Relaxed surfaces of Ba2GeSc4Os2Sn (P4/nmm)

Miller indices refer to the conventional cell with roughly a = 4.7 Å, c = 23.1 Å. A slab's termination, or an adsorbate's site, needn't be the most stable one. Unless it was free, the lattice is the bulk crystal's, which may come from another functional.

A (001) slab (4 Ba, 2 Ge, 4 Os, 8 Sc and 2 Sn atoms), relaxed in r2SCAN:
20
Lattice="4.7243 0 0 0 4.7243 0 0 0 35.6837" pbc="T T F"
Ba 3.543 3.543 7.853
Sn 1.181 1.181 9.077
Sc 3.543 1.181 10.932
Sc 1.181 3.543 10.932
Os 1.181 1.181 12.44
Os 3.543 3.543 12.443
Sc 3.543 1.181 13.929
Sc 1.181 3.543 13.929
Ge 1.181 1.181 15.515
Ba 3.543 3.543 16.779
Ba 1.181 1.181 18.905
Ge 3.543 3.543 20.168
Sc 3.543 1.181 21.754
Sc 1.181 3.543 21.754
Os 1.181 1.181 23.241
Os 3.543 3.543 23.244
Sc 3.543 1.181 24.751
Sc 1.181 3.543 24.751
Sn 3.543 3.543 26.607
Ba 1.181 1.181 27.831

A (001) slab with Ba2 beyond the crystal's formula (10 Ba, 4 Ge, 8 Os, 16 Sc and 4 Sn atoms), relaxed in r2SCAN:
42
Lattice="4.7243 0 0 0 9.4486 0 0 0 40.3484" pbc="T T F"
Ba 3.543 1.191 7.846
Ba 1.181 3.738 9.968
Ba 1.181 8.096 9.968
Ge 3.543 1.191 11.127
Ge 3.543 5.917 11.319
Sc 1.181 1.192 12.777
Sc 3.543 3.539 12.815
Sc 3.543 8.294 12.816
Sc 1.181 5.917 12.856
Os 3.543 1.192 14.289
Os 1.181 3.544 14.311
Os 3.543 5.917 14.335
Os 1.181 8.289 14.315
Sc 1.181 1.195 15.798
Sc 3.543 3.536 15.811
Sc 1.181 5.915 15.827
Sc 3.543 8.297 15.813
Sn 3.543 1.2 17.718
Sn 3.543 5.912 17.679
Ba 1.181 8.289 18.847
Ba 1.181 3.543 18.87
Ba 3.543 1.159 21.501
Ba 3.543 5.906 21.478
Sn 1.181 8.249 22.631
Sn 1.181 3.536 22.67
Sc 1.181 1.152 24.536
Sc 3.543 3.534 24.521
Sc 1.181 5.912 24.537
Sc 3.543 8.254 24.551
Os 3.543 1.159 26.034
Os 1.181 3.532 26.014
Os 3.543 5.905 26.037
Os 1.181 8.257 26.059
Sc 1.181 1.155 27.532
Sc 3.543 3.532 27.492
Sc 1.181 5.909 27.534
Sc 3.543 8.257 27.572
Ge 1.181 3.531 29.03
Ge 1.181 8.257 29.221
Ba 3.543 1.353 30.381
Ba 3.543 5.711 30.38
Ba 1.181 8.257 32.503

A (001) slab with Ba4Ge2Os4Sc8 beyond the crystal's formula (16 Ba, 8 Ge, 16 Os, 32 Sc and 6 Sn atoms), relaxed in r2SCAN:
78
Lattice="4.7243 0 0 0 9.4486 0 0 0 58.1237" pbc="T T F"
Ba 3.543 1.314 7.535
Ba 3.543 5.774 7.536
Sn 1.181 3.544 8.768
Sc 3.543 3.544 10.723
Sc 1.181 1.137 10.753
Sc 1.181 5.95 10.753
Sc 3.543 8.269 10.793
Os 3.543 1.168 12.245
Os 1.181 3.544 12.219
Os 3.543 5.92 12.245
Os 1.181 8.268 12.261
Sc 3.543 3.544 13.73
Sc 1.181 1.182 13.752
Sc 1.181 5.906 13.752
Sc 3.543 8.268 13.778
Ge 1.181 3.544 15.41
Ge 1.181 8.268 15.465
Ba 3.543 1.182 16.609
Ba 3.543 5.906 16.609
Ba 1.181 3.543 18.861
Ba 1.181 8.268 18.872
Ge 3.543 1.182 20.106
Ge 3.543 5.906 20.106
Sc 1.181 1.183 21.708
Sc 3.543 3.544 21.707
Sc 1.181 5.904 21.708
Sc 3.543 8.268 21.709
Os 3.543 1.182 23.203
Os 1.181 3.544 23.201
Os 3.543 5.905 23.202
Os 1.181 8.268 23.201
Sc 1.181 1.182 24.705
Sc 3.543 3.544 24.705
Sc 1.181 5.905 24.705
Sc 3.543 8.268 24.706
Sn 3.543 1.181 26.589
Sn 3.543 5.906 26.59
Ba 1.181 3.544 27.764
Ba 1.181 8.268 27.765
Ba 3.543 1.181 30.358
Ba 3.543 5.905 30.36
Sn 1.181 3.543 31.534
Sn 1.181 8.267 31.534
Sc 1.181 1.181 33.418
Sc 3.543 3.543 33.418
Sc 1.181 5.905 33.419
Sc 3.543 8.267 33.418
Os 3.543 1.181 34.923
Os 1.181 3.544 34.921
Os 3.543 5.905 34.923
Os 1.181 8.266 34.921
Sc 1.181 1.181 36.415
Sc 3.543 3.545 36.416
Sc 1.181 5.905 36.417
Sc 3.543 8.266 36.416
Ge 1.181 3.543 38.018
Ge 1.181 8.267 38.018
Ba 3.543 1.181 39.252
Ba 3.543 5.905 39.263
Ba 1.181 3.543 41.515
Ba 1.181 8.267 41.515
Ge 3.543 1.18 42.658
Ge 3.543 5.905 42.714
Sc 1.181 1.181 44.346
Sc 3.543 3.543 44.371
Sc 1.181 5.905 44.394
Sc 3.543 8.267 44.372
Os 3.543 1.181 45.863
Os 1.181 3.529 45.879
Os 3.543 5.905 45.905
Os 1.181 8.281 45.878
Sc 1.181 1.18 47.331
Sc 3.543 3.498 47.371
Sc 1.181 5.905 47.401
Sc 3.543 8.312 47.371
Sn 3.543 5.905 49.355
Ba 1.181 3.674 50.588
Ba 1.181 8.135 50.589

A (001) slab with Ba2Ge2Os4Sc8 beyond the crystal's formula (6 Ba, 4 Ge, 8 Os, 16 Sc and 2 Sn atoms), relaxed in r2SCAN:
36
Lattice="4.7243 0 0 0 4.7243 0 0 0 52.0183" pbc="T T F"
Sc 3.543 1.181 7.725
Sc 1.181 3.543 7.725
Os 1.181 1.181 9.156
Os 3.543 3.543 9.183
Sc 3.543 1.181 10.72
Sc 1.181 3.543 10.72
Ge 1.181 1.181 12.359
Ba 3.543 3.543 13.584
Ba 1.181 1.181 15.797
Ge 3.543 3.543 17.035
Sc 3.543 1.181 18.646
Sc 1.181 3.543 18.646
Os 1.181 1.181 20.136
Os 3.543 3.543 20.137
Sc 3.543 1.181 21.644
Sc 1.181 3.543 21.644
Sn 3.543 3.543 23.533
Ba 1.181 1.181 24.706
Ba 3.543 3.543 27.312
Sn 1.181 1.181 28.485
Sc 3.543 1.181 30.375
Sc 1.181 3.543 30.375
Os 1.181 1.181 31.882
Os 3.543 3.543 31.882
Sc 3.543 1.181 33.373
Sc 1.181 3.543 33.373
Ge 1.181 1.181 34.984
Ba 3.543 3.543 36.221
Ba 1.181 1.181 38.434
Ge 3.543 3.543 39.659
Sc 3.543 1.181 41.299
Sc 1.181 3.543 41.299
Os 1.181 1.181 42.835
Os 3.543 3.543 42.863
Sc 3.543 1.181 44.294
Sc 1.181 3.543 44.294
